Relaxed structures from a DFT study of Ti on Y's site in Y2O3 (Ia-3); on the Y site with 6 O at 2.28 Å

They can include metastable forms, forms that only their symmetry keeps from distorting, and reference structures, such as a clean host or a free molecule. Many lattices were held, and may come from another functional. Learned potentials proposed many of the starting structures, and made any amorphous part.

A supercell with the defect (96 O, 1 Ti and 63 Y atoms, charge +1), relaxed in r2SCAN:
160
Lattice="0 -10.6089 -10.6089 -10.6089 10.6089 0 10.6089 0 -10.6089" pbc="T T T"
O 6.82 -6.705 -20.182
O 9.766 -9.271 -19.936
O 1.282 -0.842 -19.88
Y 7.615 -5.304 -18.569
Y -2.256 -0.024 -18.602
Y 5.29 -2.65 -18.229
Y 0.034 2.639 -18.233
O 9.241 -6.361 -17.422
O 3.923 -4.256 -17.402
O 1.385 1.037 -17.392
O 6.353 -6.793 -17.295
O 1.036 -3.788 -17.313
O -1.037 -1.493 -17.346
O 6.791 -3.923 -16.963
O 3.796 -1.368 -16.969
O -1.494 1.373 -17.023
Y 7.959 -7.62 -15.928
Y 5.304 -5.305 -15.914
Y 2.649 -2.994 -15.913
Y -2.653 -2.308 -15.927
Y 0.002 -0.001 -15.914
Y 2.659 2.308 -15.902
O 3.816 -6.686 -14.865
O -1.499 -3.933 -14.873
O 9.117 -3.916 -14.866
O 1.482 -1.379 -14.874
O -3.809 1.374 -14.874
O 4.255 -3.819 -14.532
O -4.264 -1.499 -14.542
O 6.351 -1.492 -14.525
O 1.037 1.487 -14.536
O -1.043 3.807 -14.541
O 3.904 -9.573 -14.397
O 6.686 -6.354 -14.427
O 1.374 -4.266 -14.418
O -1.383 -1.045 -14.442
O 3.933 1.043 -14.416
Y 5.305 -7.96 -13.603
Y -0.005 -2.656 -13.608
Y -2.309 -5.318 -13.262
Y 2.989 -5.32 -13.259
Y -3 -0.005 -13.265
Y 2.305 -0.001 -13.26
Y -2.308 5.293 -13.268
Y 7.623 -0.035 -13.249
Y -0.024 -7.993 -12.864
Y -5.319 -2.654 -12.917
Y 5.293 -2.659 -12.917
Y 0.001 2.651 -12.914
O 1.373 -6.415 -12.103
O -3.933 -4.264 -12.108
O 6.693 -4.257 -12.101
O -6.738 -1.037 -12.102
O 3.927 -1.037 -12.096
O -1.381 1.04 -12.104
O 1.379 4.265 -12.091
O 4.248 -6.813 -11.977
O -1.045 -3.834 -11.991
O 1.04 -1.495 -11.99
O -4.265 1.483 -11.987
O 6.415 1.494 -11.982
O 4.265 3.809 -11.983
O -1.037 6.784 -11.994
O 3.807 -3.933 -11.652
O -3.834 -1.383 -11.653
O -1.493 -6.738 -11.646
O 6.783 -1.385 -11.646
O 1.495 1.381 -11.649
O -1.488 3.927 -11.646
O 1.337 -9.327 -11.451
Y 2.64 -7.623 -10.574
Y -0.001 -5.305 -10.607
Y 5.305 -5.304 -10.609
Y -2.656 -2.999 -10.614
Y -7.993 -2.255 -10.632
Y 2.651 -2.305 -10.608
Y -5.305 0.002 -10.61
Y 0 0 -10.609
Y 5.305 -0.002 -10.608
Y -2.651 2.305 -10.61
Y 7.993 2.256 -10.585
Y 2.656 2.999 -10.604
Y 0.001 5.305 -10.611
Y -2.639 7.623 -10.643
O -1.338 9.327 -9.766
O 1.487 -3.927 -9.572
O -1.495 -1.381 -9.569
O -6.784 1.385 -9.571
O 3.833 1.383 -9.564
O -3.807 3.932 -9.565
O 1.493 6.738 -9.572
O 1.037 -6.783 -9.224
O -4.265 -3.809 -9.235
O -6.414 -1.494 -9.236
O 4.265 -1.483 -9.23
O -1.04 1.495 -9.228
O 1.044 3.834 -9.226
O -4.248 6.813 -9.241
O -1.379 -4.265 -9.126
O 1.381 -1.04 -9.114
O -3.927 1.037 -9.122
O 6.737 1.037 -9.116
O -6.693 4.257 -9.117
O 3.933 4.264 -9.11
O -1.373 6.415 -9.115
Y 0.024 7.994 -8.353
Y -0.001 -2.651 -8.304
Y -5.293 2.659 -8.301
Y 5.318 2.654 -8.3
Y -7.624 0.034 -7.969
Y -2.305 0.001 -7.958
Y 2.999 0.005 -7.953
Y -2.989 5.32 -7.959
Y 2.308 5.318 -7.955
Y 2.308 -5.293 -7.95
Y 0.005 2.656 -7.61
Y -5.305 7.96 -7.615
O -3.933 -1.044 -6.802
O 1.383 1.044 -6.775
O -1.374 4.265 -6.8
O -6.686 6.354 -6.79
O -3.905 9.573 -6.82
O 1.043 -3.807 -6.676
O -1.037 -1.487 -6.682
O -6.352 1.492 -6.693
O 4.264 1.499 -6.676
O -4.255 3.818 -6.686
O -9.117 3.916 -6.352
O -3.815 6.686 -6.353
O 3.809 -1.374 -6.343
O -1.482 1.379 -6.344
O 1.499 3.933 -6.345
Y 0 -5.305 -5.304
Y -2.659 -2.308 -5.315
Y -5.305 0 -5.305
Y -0.002 0.001 -5.304
Y 5.305 0 -5.304
Y 2.653 2.309 -5.291
Y -2.649 2.994 -5.305
Y -5.304 5.305 -5.304
Y 0 5.305 -5.305
Y -7.959 7.62 -5.289
O -6.791 3.923 -4.255
O 1.494 -1.373 -4.194
O -3.796 1.368 -4.249
O 1.037 1.493 -3.871
O -1.036 3.788 -3.905
O -6.353 6.793 -3.923
O -1.385 -1.037 -3.826
O -3.923 4.256 -3.815
O -9.241 6.361 -3.796
Y -0.035 -2.64 -2.986
Y -5.29 2.65 -2.989
Y 2.256 0.024 -2.616
Y -7.615 5.304 -2.649
O -1.282 0.84 -1.337
O -9.769 9.273 -1.281
O -6.821 6.705 -1.036
Ti -0.001 0 -0.002
Y -5.305 5.305 0
